Relaxed surfaces of RuSi (P213)

Miller indices refer to the conventional cell with roughly a = 4.7 Å. A slab's termination, or an adsorbate's site, needn't be the most stable one. Unless it was free, the lattice is the bulk crystal's, which may come from another functional.

A (321) slab (36 Ru and 36 Si atoms), relaxed in r2SCAN+rVV10 with the first 31 atoms held:
72
Lattice="8.1308 0 0 2.7103 10.1409 0 0 0 25.56" pbc="T T F"
Ru 7.806 6.301 10.708
Si 9.724 7.753 10.822
Ru 3.685 0.362 11.008
Si 6.061 0.362 11.008
Ru 2.385 2.927 11.034
Si 4.304 8.82 10.974
Si 4.304 4.796 11.229
Ru 7.806 1.999 11.283
Ru 5.096 2.679 11.962
Si 7.014 4.131 12.077
Si 1.593 5.198 12.228
Ru 3.685 6.881 12.263
Si 6.061 6.881 12.263
Ru 10.516 9.446 12.289
Si 1.593 1.174 12.484
Ru 7.806 8.519 12.538
Ru 5.096 9.198 13.217
Si 4.304 0.51 13.332
Si 7.014 1.576 13.483
Ru 0.974 3.26 13.518
Si 3.35 3.26 13.518
Ru 7.806 5.825 13.544
Si 9.724 7.693 13.738
Ru 5.096 4.897 13.792
Ru 2.385 5.576 14.472
Si 4.304 7.029 14.586
Si 7.014 8.095 14.738
Ru 5.096 2.203 14.798
Si 3.35 9.779 14.772
Ru 9.105 9.779 14.772
Si 7.014 4.071 14.993
Si 9.767 9.683 7.283
Ru 0.798 1.114 7.415
Si 3.263 1.15 7.442
Ru 5.151 2.757 7.591
Ru 7.894 3.764 7.566
Si 9.505 5.456 7.65
Ru 2.393 3.35 8.205
Si 4.303 4.753 8.368
Si 7.111 5.891 8.407
Ru 9.138 7.598 8.463
Ru 5.115 0.07 8.579
Si 3.335 7.698 8.606
Si 6.963 1.829 8.707
Ru 5.079 9.307 8.783
Ru 10.546 9.878 9.547
Si 1.584 1.24 9.605
Si 4.327 2.271 9.697
Ru 5.113 6.531 9.658
Ru 6.366 3.978 9.799
Si 8.751 4.004 9.779
Si 7.01 8.369 9.792
Ru 2.395 5.618 10.036
Ru 2.409 1.295 14.944
Ru 7.8 1.83 15.802
Si 1.555 3.356 15.945
Si 4.244 4.439 15.94
Ru 6.331 6.202 15.922
Si 8.758 6.258 16.072
Ru 5.128 8.81 16.063
Ru 2.437 7.817 16.219
Si 4.33 0.394 16.309
Ru 7.82 8.403 16.956
Si 9.731 9.909 17.042
Si 1.728 0.866 17.166
Ru 3.668 2.493 17.178
Ru 2.394 5.118 17.225
Si 6.05 2.715 17.311
Ru 7.852 4.335 17.309
Si 4.25 6.969 17.448
Ru 5.105 4.915 18.03
Si 6.997 6.433 18.179

A (211) slab (24 Ru and 24 Si atoms), relaxed in r2SCAN+rVV10 with the first 16 atoms held:
48
Lattice="6.6388 0 0 0 8.1308 0 0 0 25.1223" pbc="T T F"
Si 3.903 1.593 11.043
Ru 5.775 7.806 11.205
Ru 0 5.096 11.624
Ru 1.66 0.974 11.664
Si 1.66 3.35 11.664
Si 3.319 7.014 11.948
Si 4.395 4.304 12.001
Ru 5.843 2.385 12.163
Si 0.584 7.014 12.959
Ru 2.455 5.096 13.121
Ru 3.319 2.385 13.541
Si 4.979 0.64 13.581
Ru 4.979 6.395 13.581
Si 1.076 1.593 13.918
Si 0 4.304 13.865
Ru 2.524 7.806 14.079
Si 3.859 6.776 7.463
Ru 5.566 5.184 7.623
Si 1.466 0.578 7.938
Ru 6.553 2.385 7.86
Ru 1.612 6.344 7.922
Si 3.33 4.352 8.082
Si 4.439 1.567 8.173
Ru 5.861 7.782 8.347
Si 0.662 4.257 8.996
Ru 2.51 2.358 9.195
Ru 3.316 7.798 9.733
Ru 4.986 3.651 9.79
Si 4.962 6.019 9.783
Si 0.008 1.604 10.019
Si 1.08 6.997 10.121
Ru 2.524 5.068 10.263
Si 3.929 4.374 14.912
Ru 5.769 2.389 15.05
Ru 6.634 7.826 15.349
Ru 1.653 3.652 15.41
Si 1.655 6.038 15.485
Si 3.297 1.535 15.722
Si 4.401 6.971 15.976
Ru 5.955 5.082 16.081
Si 0.534 1.563 16.924
Ru 2.347 7.811 16.935
Ru 3.237 5.148 17.131
Ru 4.949 0.909 17.299
Si 4.802 3.312 17.385
Si 1.085 4.28 17.626
Si 6.634 7.147 17.614
Ru 2.539 2.371 17.722

A (100) slab (20 Ru and 20 Si atoms), relaxed in r2SCAN+rVV10 with the first 16 atoms held:
40
Lattice="4.6943 0 0 0 4.6943 0 0 0 36.6695" pbc="T T F"
Ru 2.91 1.785 14.251
Si 0.413 2.76 14.401
Si 2.76 4.282 15.227
Ru 0.563 0.563 15.377
Ru 4.132 2.91 16.599
Si 1.934 1.934 16.748
Si 4.282 0.413 17.574
Ru 1.785 4.132 17.724
Ru 2.91 1.785 18.946
Si 0.413 2.76 19.096
Si 2.76 4.282 19.921
Ru 0.563 0.563 20.071
Ru 4.132 2.91 21.293
Si 1.934 1.934 21.443
Si 4.282 0.413 22.268
Ru 1.785 4.132 22.418
Si 1.888 1.943 7.449
Ru 4.244 2.697 7.401
Si 4.236 0.364 8.102
Ru 1.81 4.219 8.33
Ru 2.88 1.772 9.644
Si 0.43 2.737 9.646
Si 2.744 4.249 10.528
Ru 0.554 0.554 10.692
Ru 4.142 2.911 11.91
Si 1.928 1.938 12.043
Si 4.277 0.417 12.871
Ru 1.786 4.132 13.038
Ru 2.908 1.784 23.631
Si 0.417 2.764 23.798
Si 2.766 4.285 24.627
Ru 0.552 0.563 24.759
Ru 4.141 2.901 25.977
Si 1.951 1.901 26.142
Si 4.265 0.389 27.024
Ru 1.814 4.119 27.025
Ru 2.884 1.872 28.339
Si 0.458 2.711 28.567
Si 2.806 4.29 29.221
Ru 0.45 0.35 29.269

A (201) slab (32 Ru and 32 Si atoms), relaxed in r2SCAN+rVV10 with the first 22 atoms held:
64
Lattice="4.6943 0 0 0 10.4968 0 0 0 29.796" pbc="T T F"
Ru 0.563 2.351 11.979
Ru 4.132 10.202 12.022
Si 0.413 4.753 12.089
Si 2.76 5.744 13.508
Ru 1.785 0.295 13.575
Ru 2.91 8.146 13.618
Si 1.934 2.964 13.819
Si 4.282 1.234 13.877
Ru 4.132 3.904 14.122
Ru 0.563 6.55 14.078
Si 0.413 8.951 14.189
Si 2.76 9.943 15.607
Ru 2.91 1.848 15.718
Ru 1.785 4.494 15.674
Si 1.934 7.163 15.919
Si 4.282 5.433 15.977
Ru 0.563 0.252 16.178
Ru 4.132 8.102 16.221
Si 0.413 2.653 16.288
Si 2.76 3.645 17.707
Ru 2.91 6.046 17.817
Ru 1.785 8.692 17.774
Si 2.824 3.678 7.313
Ru 1.776 8.852 7.347
Si 1.833 0.79 7.537
Ru 2.845 6.081 7.548
Si 4.243 9.683 7.576
Ru 0.495 4.371 7.817
Si 0.462 6.811 7.757
Ru 4.095 1.684 7.855
Si 2.726 7.799 9.287
Ru 1.79 2.36 9.386
Ru 2.859 10.211 9.49
Si 1.93 5.087 9.569
Si 4.26 3.265 9.665
Ru 4.177 5.993 9.933
Ru 0.541 8.633 9.905
Si 0.386 0.532 9.957
Si 2.752 1.533 11.419
Ru 2.912 3.942 11.501
Ru 1.8 6.583 11.479
Si 1.926 9.257 11.712
Si 4.281 7.521 11.776
Si 1.934 0.876 18.02
Si 4.273 9.637 18.084
Ru 4.147 1.814 18.317
Ru 0.565 4.455 18.295
Si 0.405 6.864 18.377
Si 2.733 7.865 19.839
Ru 1.83 2.404 19.863
Ru 2.888 10.261 19.891
Si 1.913 5.132 20.131
Si 4.277 3.311 20.227
Ru 0.512 8.683 20.306
Ru 4.138 6.037 20.41
Si 0.379 0.598 20.509
Ru 1.747 6.714 21.941
Si 2.809 1.586 22.039
Ru 2.842 4.027 21.979
Ru 0.498 2.317 22.248
Si 1.896 9.211 22.22
Si 4.181 7.607 22.259
Ru 4.123 10.042 22.449
Si 0.476 4.72 22.483

A (302) slab (32 Ru and 32 Si atoms), relaxed in r2SCAN+rVV10:
64
Lattice="4.6943 0 0 0 16.9256 0 0 0 24.6786" pbc="T T F"
Si 1.854 0.67 7.316
Si 2.821 3.321 7.436
Ru 4.176 1.382 7.743
Ru 2.85 5.7 7.912
Ru 0.502 4.004 7.977
Ru 1.792 8.473 8.023
Si 0.464 6.423 8.192
Si 4.262 9.268 8.348
Si 1.85 10.865 8.485
Si 2.843 13.753 8.603
Ru 4.111 11.72 8.912
Ru 2.834 16.104 9.026
Ru 0.531 14.366 9.216
Ru 1.803 1.859 9.377
Si 0.436 16.752 9.417
Si 4.269 2.658 9.724
Si 1.945 4.446 9.802
Si 2.744 7.194 9.832
Ru 4.191 5.318 10.256
Ru 2.879 9.567 10.31
Ru 0.557 7.949 10.528
Ru 1.801 12.185 10.504
Si 0.401 10.317 10.883
Si 4.273 13.052 10.906
Si 1.942 14.888 11.058
Si 2.756 0.692 11.212
Ru 4.186 15.761 11.509
Ru 2.922 3.117 11.63
Ru 1.823 5.736 11.838
Ru 0.565 1.463 11.906
Si 0.434 3.855 12.237
Si 4.293 6.626 12.273
Si 1.946 8.347 12.406
Si 2.781 11.117 12.442
Ru 4.17 9.236 12.841
Ru 2.912 13.51 12.773
Ru 0.575 11.856 13.049
Ru 1.839 16.137 13.17
Si 0.409 14.281 13.466
Si 4.289 0.084 13.62
Si 1.926 1.921 13.773
Si 2.748 4.655 13.795
Ru 4.148 2.788 14.174
Ru 2.904 7.024 14.151
Ru 0.532 5.406 14.368
Ru 1.844 9.654 14.422
Si 0.397 7.779 14.847
Si 4.292 10.527 14.876
Si 1.921 12.314 14.955
Ru 4.15 13.113 15.301
Si 2.784 15.147 15.261
Ru 2.878 0.607 15.463
Ru 0.487 15.794 15.653
Ru 1.764 3.253 15.767
Si 0.496 1.219 16.076
Si 4.198 4.107 16.194
Si 1.915 5.705 16.33
Si 2.811 8.549 16.486
Ru 4.139 6.5 16.656
Ru 2.849 10.968 16.702
Ru 0.503 9.273 16.766
Ru 1.828 13.591 16.936
Si 0.474 11.651 17.243
Si 4.201 14.303 17.363

A (311) slab (32 Ru and 32 Si atoms), relaxed in r2SCAN+rVV10 with the first 25 atoms held:
64
Lattice="6.6388 0 0 3.3194 11.0091 0 0 0 25.3234" pbc="T T F"
Si 8.298 7.803 10.539
Ru 6.639 9.529 10.803
Ru 2.455 1.261 10.862
Ru 5.843 6.766 10.862
Si 7.223 3.178 11.036
Si 4.395 8.683 11.036
Si 6.639 0.352 11.456
Ru 4.979 2.461 11.54
Si 4.979 4.801 11.954
Ru 3.319 6.526 12.219
Ru 2.524 3.763 12.277
Ru 9.094 9.268 12.277
Si 3.903 0.176 12.452
Si 7.715 5.681 12.452
Si 6.639 8.359 12.872
Ru 4.979 10.467 12.956
Si 1.66 1.798 13.369
Ru 6.639 3.524 13.634
Ru 5.843 0.761 13.693
Ru 5.775 6.266 13.693
Si 4.395 2.678 13.867
Si 3.903 8.183 13.867
Si 3.319 5.356 14.287
Ru 8.298 7.465 14.371
Si 8.298 9.805 14.785
Si 3.265 9.403 7.334
Ru 5.063 0.21 7.393
Si 4.834 2.639 7.837
Ru 3.289 4.557 8.037
Ru 2.644 1.746 8.196
Si 1.154 3.596 8.238
Ru 2.298 7.352 8.205
Si 7.28 9.207 8.223
Si 6.681 6.493 8.609
Ru 5.038 8.464 8.683
Si 4.958 10.803 9.034
Ru 6.658 1.541 9.412
Ru 5.837 4.289 9.352
Si 3.963 6.241 9.489
Si 4.395 0.681 9.608
Ru 9.228 9.828 9.586
Si 3.329 3.34 9.994
Ru 1.66 5.445 10.15
Ru 3.307 0.547 14.996
Ru 2.459 3.255 15.118
Ru 5.86 8.786 15.061
Si 7.254 5.269 15.316
Si 4.336 10.668 15.289
Si 6.622 2.35 15.652
Ru 4.987 4.455 15.693
Si 4.956 6.816 16.239
Ru 3.342 8.573 16.364
Ru 5.657 0.309 16.567
Ru 2.625 5.713 16.564
Si 3.839 2.128 16.844
Si 7.796 7.651 16.781
Ru 1.592 1.399 17.114
Si 6.664 10.443 17.113
Si 1.514 3.797 17.6
Ru 6.591 5.664 17.626
Ru 5.852 2.828 17.758
Ru 5.772 8.404 17.831
Si 4.154 10.213 17.871
Si 4.395 4.721 17.968

A (320) slab (32 Ru and 32 Si atoms), relaxed in r2SCAN+rVV10:
64
Lattice="4.6943 0 0 0 16.9256 0 0 0 25.7157" pbc="T T F"
Si 2.817 2 7.573
Si 1.842 6.127 7.582
Ru 0.441 2.438 8.132
Ru 4.176 6.565 8.244
Ru 1.95 0.038 8.564
Si 2.826 8.487 8.646
Ru 2.831 4.098 8.669
Si 1.847 12.487 8.764
Si 4.316 0.446 9.135
Si 0.433 4.504 9.306
Ru 0.524 8.899 9.424
Ru 4.177 13.119 9.389
Si 2.772 15.032 9.72
Ru 1.796 6.419 9.94
Ru 2.832 10.566 9.855
Si 1.919 2.075 10
Si 0.41 11.035 10.493
Si 4.259 7.023 10.564
Ru 0.566 15.504 10.689
Ru 4.151 2.75 10.765
Ru 2.922 0.161 11.134
Ru 1.77 12.957 11.09
Si 2.76 4.609 11.177
Si 1.944 8.608 11.296
Si 4.234 13.575 11.705
Si 0.43 0.59 11.988
Ru 4.167 9.239 12.032
Ru 0.572 5.054 12.075
Si 2.761 11.12 12.333
Ru 1.8 2.479 12.392
Ru 2.92 6.672 12.487
Si 1.944 15.102 12.559
Si 4.291 3.126 13.156
Ru 0.573 11.555 13.228
Ru 4.147 15.748 13.323
Si 0.414 7.107 13.383
Ru 2.92 13.173 13.641
Si 2.778 0.712 13.728
Ru 1.82 8.989 13.684
Si 1.887 4.653 14.01
Si 4.291 9.619 14.42
Si 0.413 13.618 14.538
Ru 0.575 1.141 14.581
Ru 4.117 5.27 14.626
Ru 2.914 2.724 15.026
Ru 1.804 15.478 14.951
Si 2.757 7.192 15.222
Si 1.912 11.204 15.151
Si 4.266 16.153 15.716
Ru 4.143 11.809 15.776
Ru 0.485 7.662 15.86
Si 0.425 3.196 15.996
Ru 1.83 5.109 16.326
Ru 2.871 9.328 16.292
Si 2.781 13.723 16.41
Si 1.969 0.856 16.58
Si 4.194 5.74 16.952
Ru 0.484 14.129 17.047
Si 0.478 9.741 17.07
Ru 4.297 1.264 17.152
Ru 1.829 11.662 17.472
Ru 2.788 15.79 17.584
Si 4.189 12.1 18.134
Si 0.47 16.228 18.143

A (301) slab (28 Ru and 28 Si atoms), relaxed in r2SCAN+rVV10 with the first 21 atoms held:
56
Lattice="4.6943 0 0 0 14.8447 0 0 0 24.5605" pbc="T T F"
Ru 4.132 11.103 10.345
Si 4.282 8.426 10.481
Ru 2.91 4.84 10.732
Si 2.76 2.447 10.962
Si 0.413 5.718 11.182
Ru 0.563 3.325 11.413
Si 1.934 14.584 11.663
Ru 4.132 0.712 11.83
Ru 1.785 11.906 11.799
Si 4.282 12.879 11.965
Ru 2.91 9.293 12.216
Si 2.76 6.9 12.447
Si 0.413 10.171 12.667
Ru 0.563 7.778 12.897
Si 1.934 4.192 13.148
Ru 1.785 1.515 13.284
Ru 4.132 5.165 13.314
Si 4.282 2.488 13.45
Ru 2.91 13.747 13.701
Si 2.76 11.354 13.931
Si 0.413 14.625 14.151
Si 1.766 1.229 7.332
Ru 1.817 13.566 7.409
Ru 4.156 1.98 7.507
Si 4.287 14.387 7.606
Ru 2.844 10.863 7.973
Si 2.834 8.447 8.082
Si 0.472 11.623 8.076
Ru 0.507 9.218 8.479
Si 1.836 5.621 8.684
Ru 1.781 3.132 8.844
Si 4.232 4.061 8.818
Ru 4.113 6.571 8.885
Ru 2.814 0.403 9.367
Si 2.719 12.821 9.476
Si 0.384 1.314 9.653
Ru 0.523 13.727 9.948
Si 1.914 10.157 10.13
Ru 1.8 7.439 10.315
Ru 0.53 12.219 14.312
Si 1.907 8.709 14.625
Ru 1.798 5.988 14.697
Ru 4.139 9.626 14.792
Si 4.254 6.912 14.954
Ru 2.865 3.426 15.194
Si 2.791 1.002 15.553
Ru 0.472 1.755 15.648
Si 0.452 4.168 15.707
Si 1.917 13.019 16.124
Ru 1.75 10.512 16.207
Ru 4.136 13.897 16.234
Si 4.184 11.454 16.393
Ru 2.848 7.844 16.604
Si 2.779 5.438 16.834
Si 0.48 8.586 17.007
Ru 0.437 6.154 17.075

A (310) slab (28 Ru and 28 Si atoms), relaxed in r2SCAN+rVV10:
56
Lattice="4.6943 0 0 0 14.8447 0 0 0 25.1133" pbc="T T F"
Si 1.816 13.596 7.385
Si 2.839 5.237 7.775
Ru 2.706 11.432 8.062
Ru 4.155 14.013 8.131
Ru 1.958 3.102 8.26
Ru 0.462 5.535 8.416
Si 1.969 9.222 8.728
Si 0.351 11.714 8.704
Si 2.773 0.945 8.896
Si 4.33 3.356 8.912
Ru 2.847 7.033 9.324
Ru 4.241 9.59 9.575
Ru 1.758 13.45 9.742
Ru 0.578 1.148 9.959
Si 1.93 4.719 10.143
Si 0.437 7.26 10.055
Si 2.754 11.307 10.444
Si 4.22 13.876 10.486
Ru 2.935 2.565 10.774
Ru 4.157 5.172 11.038
Ru 1.8 8.976 11.128
Ru 0.559 11.541 11.433
Si 1.944 0.275 11.677
Si 0.438 2.761 11.712
Si 2.758 6.888 11.859
Si 4.278 9.389 11.958
Ru 2.921 12.964 12.252
Ru 4.149 0.699 12.561
Ru 1.802 4.497 12.552
Ru 0.573 7.076 12.861
Si 1.931 10.652 13.155
Si 0.411 13.153 13.255
Si 2.785 2.435 13.402
Si 4.291 4.921 13.437
Ru 2.906 8.5 13.681
Ru 4.148 11.064 13.985
Ru 1.81 0.024 14.075
Ru 0.588 2.63 14.339
Si 1.873 6.164 14.627
Si 0.407 8.734 14.669
Si 4.277 0.477 14.97
Si 2.784 12.78 15.058
Ru 2.925 4.047 15.154
Ru 4.105 6.59 15.372
Ru 1.894 10.45 15.539
Ru 0.5 13.007 15.789
Si 1.983 1.839 16.201
Si 0.426 4.25 16.217
Si 2.698 8.326 16.409
Si 4.316 10.818 16.385
Ru 2.809 14.506 16.698
Ru 4.305 2.094 16.854
Ru 1.808 6.027 16.982
Ru 0.359 8.609 17.051
Si 0.492 14.803 17.338
Si 4.163 6.444 17.728
